Relaxed structures from a DFT study of SiMe3(OEt) adsorbed on α-cristobalite SiO2(101) with 4.9 single silanols per nm²

They can include metastable forms and reference structures, such as a clean host or a free molecule. Learned potentials proposed many of the starting structures, and made any amorphous part.

A slab (C5H30O65Si33), relaxed in r2SCAN+rVV10 with the first 40 atoms held:
133
Lattice="12.8567 0 0 -2.0524 12.6918 0 0 0 32" pbc="T T F"
H 7.08 2.814 5
H 3.353 5.987 5
H -0.375 9.16 5
H 8.755 12.333 5
H 1.73 0.184 5.474
H 10.859 3.357 5.474
H 7.132 6.53 5.474
H 3.405 9.703 5.474
O 5.86 1.102 6.332
O 2.133 4.275 6.332
O 11.262 7.448 6.332
O 7.535 10.621 6.332
Si 6.589 2.542 6.355
Si 2.862 5.715 6.355
Si -0.866 8.888 6.355
Si 8.264 12.061 6.355
Si 2.254 0.294 6.843
O 9.267 0.518 6.773
Si 11.383 3.467 6.843
O 5.539 3.691 6.773
Si 7.656 6.64 6.843
O 1.812 6.864 6.773
Si 3.929 9.813 6.843
O 10.941 10.037 6.773
O 0 2.816 6.898
O 9.129 5.989 6.898
O 5.402 9.162 6.898
O 1.675 12.335 6.898
Si 5.232 0.017 7.345
O 2.383 1.84 7.29
Si 1.505 3.19 7.345
O 11.512 5.013 7.29
Si 10.634 6.363 7.345
O 7.785 8.186 7.29
Si 6.907 9.536 7.345
O 4.058 11.358 7.29
O 7.806 2.577 7.414
O 4.078 5.75 7.414
O 0.351 8.923 7.414
O 9.48 12.096 7.414
Si 5.373 4.892 7.849
Si 9.104 1.721 7.857
O 10.41 2.671 7.865
O 6.68 5.842 7.866
Si 1.652 8.066 7.852
O 2.954 9.022 7.862
Si 10.779 11.237 7.856
O -0.774 12.192 7.864
O 5.263 0.656 8.824
O 1.519 3.824 8.826
O 10.678 6.987 8.83
O 6.939 10.168 8.828
O 5.127 4.322 9.34
O 8.902 1.181 9.37
O 1.472 7.501 9.353
O 10.583 10.677 9.361
O 9.195 5.324 10.219
O 5.491 8.482 10.233
O 1.727 11.68 10.21
Si 4.579 0.396 10.255
O 0.069 2.158 10.253
Si 0.851 3.58 10.269
Si 10.008 6.727 10.271
Si 6.273 9.902 10.267
O 3.565 1.604 10.592
O -0.163 4.785 10.61
O 8.992 7.946 10.581
O 5.252 11.109 10.598
Si 9.351 1.378 10.915
Si 5.63 4.5 10.866
Si 1.934 7.718 10.891
Si 11.041 10.873 10.904
O 7.1 3.864 11.028
O 3.406 7.11 11.149
O -0.335 10.282 11.146
O 10.828 0.776 11.155
O 5.761 6.058 11.279
O 2.05 9.285 11.271
O -1.722 12.437 11.304
O 5.731 0.387 11.392
Si 12.377 1.137 11.392
O 9.447 2.931 11.357
O 2.019 3.592 11.388
Si 8.618 4.325 11.36
O 11.15 6.728 11.413
Si 4.959 7.456 11.379
O 7.425 9.911 11.401
Si 1.212 10.659 11.367
Si 3.328 2.717 11.745
Si 8.749 9.042 11.749
Si 5.006 12.225 11.747
O 8.309 0.555 11.846
O 4.604 3.709 11.841
Si -0.359 5.902 11.777
O 0.874 6.947 11.827
O 10.002 10.063 11.845
O 8.768 5.139 12.748
O 5.205 8.152 12.835
O 1.443 11.379 12.816
O -0.285 1.841 12.854
O 8.419 8.273 13.145
H 3.275 1.059 13.243
H 0.625 1.882 13.18
O 2.98 1.974 13.153
H -0.644 4.239 13.228
O -0.477 5.188 13.224
H 8.719 7.354 13.205
H 6.112 8.099 13.169
H 4.982 10.564 13.246
H 2.345 11.328 13.163
O 4.682 11.477 13.16
H 6.205 2.117 13.478
H 8.688 4.623 13.594
H 9.952 2.483 13.964
H 6.117 5.178 13.971
C 6.229 1.934 14.556
H 6.781 1.009 14.732
H 5.198 1.775 14.885
O 8.525 3.65 14.867
C 9.584 2.683 14.974
C 6.084 4.969 15.043
H 5.031 4.912 15.331
H 9.188 1.742 15.368
Si 6.972 3.389 15.442
H 11.062 4.168 15.461
H 6.529 5.819 15.566
H 11.522 2.508 15.877
C 10.693 3.218 15.851
H 10.339 3.378 16.87
C 7.059 3.072 17.276
H 7.656 2.187 17.505
H 6.06 2.903 17.687
H 7.498 3.921 17.804

A slab (C5H30O65Si33), relaxed in r2SCAN+rVV10 with the first 40 atoms held:
133
Lattice="12.8567 0 0 -2.0524 12.6918 0 0 0 32" pbc="T T F"
H 7.08 2.814 5
H 3.353 5.987 5
H -0.375 9.16 5
H 8.755 12.333 5
H 1.73 0.184 5.474
H 10.859 3.357 5.474
H 7.132 6.53 5.474
H 3.405 9.703 5.474
O 5.86 1.102 6.332
O 2.133 4.275 6.332
O 11.262 7.448 6.332
O 7.535 10.621 6.332
Si 6.589 2.542 6.355
Si 2.862 5.715 6.355
Si -0.866 8.888 6.355
Si 8.264 12.061 6.355
Si 2.254 0.294 6.843
O 9.267 0.518 6.773
Si 11.383 3.467 6.843
O 5.539 3.691 6.773
Si 7.656 6.64 6.843
O 1.812 6.864 6.773
Si 3.929 9.813 6.843
O 10.941 10.037 6.773
O 0 2.816 6.898
O 9.129 5.989 6.898
O 5.402 9.162 6.898
O 1.675 12.335 6.898
Si 5.232 0.017 7.345
O 2.383 1.84 7.29
Si 1.505 3.19 7.345
O 11.512 5.013 7.29
Si 10.634 6.363 7.345
O 7.785 8.186 7.29
Si 6.907 9.536 7.345
O 4.058 11.358 7.29
O 7.806 2.577 7.414
O 4.078 5.75 7.414
O 0.351 8.923 7.414
O 9.48 12.096 7.414
Si 5.374 4.893 7.848
Si 9.103 1.719 7.854
O 10.408 2.671 7.865
O 6.682 5.842 7.866
Si 1.653 8.066 7.852
O 2.954 9.022 7.863
Si 10.779 11.238 7.853
O -0.774 12.193 7.863
O 5.273 0.663 8.819
O 1.51 3.812 8.836
O 10.666 6.974 8.837
O 6.944 10.178 8.823
O 5.13 4.329 9.341
O 8.888 1.156 9.354
O 1.478 7.506 9.357
O 10.59 10.661 9.35
Si 4.591 0.387 10.247
O 5.551 8.444 10.212
O 1.756 11.663 10.188
O 0.064 2.171 10.294
Si 0.865 3.58 10.298
O 9.262 5.296 10.301
Si 10.03 6.721 10.295
Si 6.289 9.887 10.261
O 3.563 1.579 10.59
O 9.002 7.928 10.614
O 5.232 11.058 10.609
O -0.124 4.803 10.655
Si 9.369 1.325 10.892
Si 5.655 4.484 10.862
Si 1.972 7.719 10.886
Si 11.071 10.869 10.884
O 7.125 3.839 10.987
O 10.841 0.701 11.086
O 3.445 7.103 11.119
O -0.308 10.262 11.115
O 9.469 2.873 11.341
O 5.792 6.035 11.302
O 2.089 9.284 11.272
Si 1.235 10.65 11.348
O -1.68 12.432 11.267
O 5.747 0.381 11.381
Si 12.371 1.106 11.391
O 2.044 3.564 11.407
Si 8.637 4.263 11.383
O 11.188 6.758 11.421
Si 4.997 7.439 11.364
O 7.444 9.918 11.392
Si 8.772 9.061 11.748
Si 5.007 12.197 11.738
O 8.329 0.5 11.826
Si 3.358 2.691 11.752
O 4.635 3.682 11.827
Si -0.321 5.937 11.805
O 0.934 6.951 11.847
O 10.034 10.067 11.833
O 8.736 4.981 12.831
O 5.219 8.161 12.814
O 1.445 11.387 12.793
O 12.468 1.737 12.882
H 6.134 8.166 13.131
H 3.224 0.988 13.189
O 3.1 1.946 13.176
H 0.483 1.97 13.219
H 6.71 2.398 13.16
O 8.429 8.346 13.172
H 2.342 11.338 13.151
O 4.659 11.485 13.164
O -0.437 5.296 13.284
H 8.839 7.488 13.336
H 4.965 10.578 13.282
H 8.09 4.651 13.508
H 11.683 4.702 13.451
H 4.162 5.565 13.902
C 6.718 2.573 14.239
O 6.86 3.993 14.439
H 8.812 2.151 14.495
H 5.745 2.244 14.62
H 7.752 0.756 14.723
H 3.698 4.05 14.683
H 6.944 6.909 14.7
C 4.171 5.021 14.848
C 7.852 1.827 14.903
Si 5.895 4.837 15.518
H 3.547 5.575 15.554
C 6.757 6.474 15.682
H 7.856 2.002 15.979
H 7.72 6.37 16.187
H 6.155 7.188 16.248
H 5.431 2.927 17.052
C 5.853 3.93 17.148
H 6.851 3.837 17.581
H 5.23 4.474 17.863

A slab (C5H30O65Si33), relaxed in r2SCAN+rVV10 with the first 40 atoms held:
133
Lattice="12.8567 0 0 -2.0524 12.6918 0 0 0 32" pbc="T T F"
H 7.08 2.814 5
H 3.353 5.987 5
H -0.375 9.16 5
H 8.755 12.333 5
H 1.73 0.184 5.474
H 10.859 3.357 5.474
H 7.132 6.53 5.474
H 3.405 9.703 5.474
O 5.86 1.102 6.332
O 2.133 4.275 6.332
O 11.262 7.448 6.332
O 7.535 10.621 6.332
Si 6.589 2.542 6.355
Si 2.862 5.715 6.355
Si -0.866 8.888 6.355
Si 8.264 12.061 6.355
Si 2.254 0.294 6.843
O 9.267 0.518 6.773
Si 11.383 3.467 6.843
O 5.539 3.691 6.773
Si 7.656 6.64 6.843
O 1.812 6.864 6.773
Si 3.929 9.813 6.843
O 10.941 10.037 6.773
O 0 2.816 6.898
O 9.129 5.989 6.898
O 5.402 9.162 6.898
O 1.675 12.335 6.898
Si 5.232 0.017 7.345
O 2.383 1.84 7.29
Si 1.505 3.19 7.345
O 11.512 5.013 7.29
Si 10.634 6.363 7.345
O 7.785 8.186 7.29
Si 6.907 9.536 7.345
O 4.058 11.358 7.29
O 7.806 2.577 7.414
O 4.078 5.75 7.414
O 0.351 8.923 7.414
O 9.48 12.096 7.414
Si 5.38 4.894 7.849
Si 9.104 1.718 7.851
O 10.408 2.671 7.866
O 6.681 5.85 7.862
Si 1.65 8.063 7.852
O 2.951 9.02 7.863
Si 10.779 11.239 7.857
O -0.774 12.192 7.864
O 5.218 0.659 8.826
O 1.53 3.809 8.832
O 10.668 7.009 8.822
O 6.944 10.186 8.818
O 8.889 1.145 9.348
O 1.46 7.465 9.34
O 5.207 4.332 9.352
O 10.581 10.687 9.365
O 9.242 5.32 10.228
O 5.447 8.536 10.202
Si 6.255 9.939 10.248
Si 4.564 0.449 10.286
O 0.074 2.165 10.288
Si 0.871 3.577 10.282
Si 10.005 6.749 10.263
O 1.719 11.727 10.296
O 3.576 1.673 10.645
O -0.15 4.794 10.588
O 8.97 7.944 10.597
O 5.247 11.154 10.575
Si 9.377 1.335 10.879
Si 5.69 4.572 10.88
Si 1.934 7.694 10.873
Si 11.046 10.873 10.907
O 10.844 0.702 11.094
O 7.156 3.951 11.136
O 3.41 7.094 11.127
O -0.341 10.257 11.14
O 5.816 6.143 11.239
O 2.044 9.267 11.205
O 9.51 2.898 11.271
O -1.709 12.427 11.34
O 5.758 0.459 11.377
Si 12.376 1.128 11.404
O 2.024 3.618 11.412
Si 8.708 4.296 11.373
O 11.159 6.776 11.397
Si 4.951 7.499 11.351
O 7.407 9.926 11.386
Si 1.207 10.637 11.388
Si -0.375 5.907 11.743
Si 8.729 9.063 11.743
Si 5.001 12.261 11.733
O 8.335 0.555 11.845
Si 3.379 2.811 11.794
O 4.634 3.824 11.835
O 0.889 6.912 11.833
O 9.992 10.07 11.843
O -0.267 1.875 12.825
O 8.946 4.993 12.83
O 5.17 8.212 12.805
O 1.397 11.223 12.887
O 4.638 11.505 13.13
H 9.853 4.948 13.166
O -0.715 5.162 13.153
H 6.072 8.171 13.152
O 8.392 8.326 13.158
H 4.906 10.581 13.206
H 2.297 11.431 13.169
O 3.27 2.183 13.278
H -0.342 4.28 13.277
H 8.703 7.419 13.26
H 2.473 1.691 13.49
H 7.829 11.658 13.49
H 12.39 1.383 13.661
H 9.946 2.181 13.765
H -0.5 12.623 13.986
C 7.692 11.58 14.571
H 8.541 1.931 14.793
C 9.632 1.98 14.79
H 6.622 11.463 14.758
H 8.194 10.672 14.913
O 12.018 0.566 15.077
H 10.622 11.288 15.118
C -0.566 12.644 15.075
Si 10.382 0.407 15.43
H 9.932 2.832 15.405
H 0.165 11.926 15.446
H 1.752 0.943 15.451
C -1.954 12.266 15.525
H 10.855 12.206 16.618
C 10.169 0.253 17.274
H 9.107 0.278 17.53
H 8.52 12.007 17.662
H 10.655 1.077 17.802

A slab (C5H30O65Si33), relaxed in r2SCAN+rVV10 with the first 40 atoms held:
133
Lattice="12.8567 0 0 -2.0524 12.6918 0 0 0 32" pbc="T T F"
H 7.08 2.814 5
H 3.353 5.987 5
H -0.375 9.16 5
H 8.755 12.333 5
H 1.73 0.184 5.474
H 10.859 3.357 5.474
H 7.132 6.53 5.474
H 3.405 9.703 5.474
O 5.86 1.102 6.332
O 2.133 4.275 6.332
O 11.262 7.448 6.332
O 7.535 10.621 6.332
Si 6.589 2.542 6.355
Si 2.862 5.715 6.355
Si -0.866 8.888 6.355
Si 8.264 12.061 6.355
Si 2.254 0.294 6.843
O 9.267 0.518 6.773
Si 11.383 3.467 6.843
O 5.539 3.691 6.773
Si 7.656 6.64 6.843
O 1.812 6.864 6.773
Si 3.929 9.813 6.843
O 10.941 10.037 6.773
O 0 2.816 6.898
O 9.129 5.989 6.898
O 5.402 9.162 6.898
O 1.675 12.335 6.898
Si 5.232 0.017 7.345
O 2.383 1.84 7.29
Si 1.505 3.19 7.345
O 11.512 5.013 7.29
Si 10.634 6.363 7.345
O 7.785 8.186 7.29
Si 6.907 9.536 7.345
O 4.058 11.358 7.29
O 7.806 2.577 7.414
O 4.078 5.75 7.414
O 0.351 8.923 7.414
O 9.48 12.096 7.414
Si 9.107 1.72 7.851
O 10.408 2.677 7.863
Si 5.377 4.89 7.853
O 6.679 5.846 7.864
Si 1.651 8.068 7.854
O 2.955 9.019 7.864
Si 10.775 11.238 7.85
O -0.775 12.188 7.865
O 5.271 0.638 8.832
O 1.534 3.828 8.825
O 10.666 7.003 8.824
O 6.912 10.17 8.828
O 5.183 4.305 9.347
O 10.535 10.666 9.341
O 8.931 1.152 9.352
O 1.458 7.521 9.365
O 0.098 2.136 10.229
O 9.19 5.338 10.215
O 1.736 11.666 10.225
Si 4.598 0.378 10.272
Si 0.871 3.56 10.266
Si 9.986 6.748 10.258
O 5.478 8.514 10.277
Si 6.259 9.935 10.283
O 3.583 1.596 10.588
O -0.157 4.758 10.608
O 8.972 7.954 10.597
O 5.247 11.143 10.627
Si 9.405 1.37 10.886
Si 5.655 4.511 10.884
Si 1.921 7.711 10.906
Si 11.046 10.846 10.865
O -0.341 10.206 11.017
O 10.874 0.755 11.143
O 7.133 3.911 11.125
O 3.392 7.099 11.149
O 9.527 2.938 11.261
O 5.761 6.076 11.254
O -1.671 12.405 11.268
O 5.739 0.38 11.417
Si 12.427 1.105 11.373
O 2.029 3.577 11.395
Si 8.675 4.305 11.36
O 11.141 6.743 11.394
Si 4.944 7.461 11.393
O 2.018 9.265 11.351
O 7.437 9.948 11.39
Si 1.174 10.649 11.361
Si 3.351 2.707 11.743
Si -0.39 5.887 11.746
O 8.342 0.609 11.829
O 4.614 3.715 11.835
O 0.873 6.894 11.835
Si 8.744 9.071 11.751
O 10.021 10.06 11.842
Si 5.048 12.268 11.785
O -0.187 1.8 12.831
O 8.888 5.012 12.817
O 1.306 11.421 12.778
O 5.125 8.095 12.877
H 3.342 1.054 13.241
H 0.724 1.759 13.155
O 3.013 1.958 13.15
H 9.787 4.965 13.169
O -0.711 5.166 13.174
H 6.027 8.279 13.172
O 8.407 8.337 13.164
H -0.396 4.262 13.285
H 8.672 7.414 13.253
O 4.953 11.609 13.257
H 4.279 10.94 13.434
H 1.745 10.957 13.531
H 2.884 8.354 13.862
H 0.421 8.887 13.927
O 2.65 10.198 14.719
H 5.404 0.4 14.767
H 0.78 7.383 14.769
C 0.933 8.463 14.793
C 2.413 8.77 14.751
H 3.784 0.341 15.495
H 2.928 8.341 15.617
C 4.843 0.135 15.666
H 0.47 8.861 15.697
H 5.499 10.999 15.745
Si 3.059 11.046 16.117
H 5.178 0.795 16.47
C 4.829 10.667 16.541
H 4.987 9.597 16.692
H 0.892 10.767 17.303
C 1.938 10.536 17.517
H 5.123 11.174 17.463
H 2.01 9.47 17.744
H 2.216 11.079 18.425

A slab (C5H30O65Si33), relaxed in r2SCAN+rVV10 with the first 40 atoms held:
133
Lattice="12.8567 0 0 -2.0524 12.6918 0 0 0 32" pbc="T T F"
H 7.08 2.814 5
H 3.353 5.987 5
H -0.375 9.16 5
H 8.755 12.333 5
H 1.73 0.184 5.474
H 10.859 3.357 5.474
H 7.132 6.53 5.474
H 3.405 9.703 5.474
O 5.86 1.102 6.332
O 2.133 4.275 6.332
O 11.262 7.448 6.332
O 7.535 10.621 6.332
Si 6.589 2.542 6.355
Si 2.862 5.715 6.355
Si -0.866 8.888 6.355
Si 8.264 12.061 6.355
Si 2.254 0.294 6.843
O 9.267 0.518 6.773
Si 11.383 3.467 6.843
O 5.539 3.691 6.773
Si 7.656 6.64 6.843
O 1.812 6.864 6.773
Si 3.929 9.813 6.843
O 10.941 10.037 6.773
O 0 2.816 6.898
O 9.129 5.989 6.898
O 5.402 9.162 6.898
O 1.675 12.335 6.898
Si 5.232 0.017 7.345
O 2.383 1.84 7.29
Si 1.505 3.19 7.345
O 11.512 5.013 7.29
Si 10.634 6.363 7.345
O 7.785 8.186 7.29
Si 6.907 9.536 7.345
O 4.058 11.358 7.29
O 7.806 2.577 7.414
O 4.078 5.75 7.414
O 0.351 8.923 7.414
O 9.48 12.096 7.414
Si 9.106 1.719 7.852
O 10.407 2.675 7.864
Si 5.378 4.893 7.853
O 6.68 5.848 7.863
Si 1.651 8.065 7.853
O 2.953 9.021 7.863
Si 10.78 11.238 7.853
O -0.775 12.194 7.863
O 5.246 0.655 8.826
O 1.52 3.83 8.825
O 10.647 7.005 8.824
O 6.929 10.179 8.822
O 8.919 1.14 9.349
O 5.184 4.326 9.353
O 1.462 7.493 9.353
O 10.588 10.662 9.351
O 0.035 2.191 10.243
O 9.175 5.364 10.25
O 5.454 8.527 10.234
O 1.712 11.706 10.246
Si 4.563 0.424 10.265
Si 0.835 3.601 10.263
Si 9.969 6.777 10.266
Si 6.242 9.942 10.257
O 3.559 1.644 10.594
O -0.171 4.821 10.588
O 8.961 7.995 10.594
O 5.224 11.155 10.574
Si 9.374 1.363 10.887
Si 5.647 4.544 10.891
Si 1.923 7.713 10.891
Si 11.049 10.886 10.889
O 7.117 3.934 11.142
O 10.843 0.759 11.164
O 9.488 2.932 11.248
O 3.395 7.11 11.152
O -0.34 10.275 11.153
O -1.688 12.455 11.245
O 5.769 6.11 11.265
O 2.038 9.282 11.256
O 5.72 0.434 11.398
Si 12.393 1.141 11.381
O 1.989 3.612 11.398
Si 8.663 4.313 11.381
O 11.129 6.797 11.395
Si 4.942 7.491 11.38
O 7.394 9.969 11.393
Si 1.207 10.659 11.384
Si 3.321 2.762 11.745
Si -0.405 5.934 11.745
Si 8.721 9.112 11.746
Si 4.995 12.264 11.733
O 8.309 0.581 11.823
O 4.581 3.769 11.829
O 0.866 6.932 11.834
O 9.986 10.115 11.835
O -0.221 1.811 12.846
O 8.895 4.983 12.848
O 5.177 8.188 12.835
O 1.437 11.336 12.848
O 4.669 11.523 13.148
H 0.685 1.763 13.182
O 2.976 2.041 13.164
H 9.785 4.903 13.215
O -0.755 5.209 13.159
H 6.078 8.132 13.183
O 8.365 8.392 13.162
H 2.336 11.279 13.2
H 5.027 10.638 13.282
H 3.405 1.201 13.359
H -0.331 4.367 13.355
H 8.796 7.556 13.367
H 6.769 2.125 13.625
H 9.29 2.116 13.882
H 8.514 12.654 13.947
H 6.905 3.783 14.206
C 6.554 2.783 14.472
H 5.466 2.831 14.577
H 6.894 12.449 14.624
C 9.909 0.25 14.771
C 9.748 1.757 14.813
H 10.73 2.232 14.895
H 4.716 12.494 15.618
H 8.292 12.582 15.705
O 8.985 2.19 15.927
Si 7.338 2.186 16.059
C 6.679 0.485 16.465
H 5.621 0.541 16.735
H 7.334 4.362 17.23
H 7.213 0.047 17.312
C 6.975 3.357 17.458
H 5.903 3.418 17.657
H 7.467 3.028 18.376

The free adsorbate (C5H14OSi), relaxed in r2SCAN+rVV10:
21
C5H14OSi
Si -0.815 0.203 -0.134
C -1.729 1.779 -0.497
H -2.76 1.731 -0.141
H -1.245 2.629 -0.012
H -1.753 1.977 -1.57
C -0.757 -0.131 1.704
H -0.323 0.713 2.245
H -0.16 -1.017 1.936
H -1.759 -0.303 2.104
C -1.61 -1.249 -0.997
H -1.656 -1.087 -2.076
H -1.058 -2.176 -0.823
H -2.631 -1.408 -0.64
C 2.856 0.04 0.315
C 1.759 -0.506 -0.573
O 0.713 0.445 -0.714
H 3.234 0.979 -0.091
H 2.48 0.229 1.321
H 3.684 -0.668 0.381
H 2.152 -0.725 -1.571
H 1.378 -1.452 -0.164
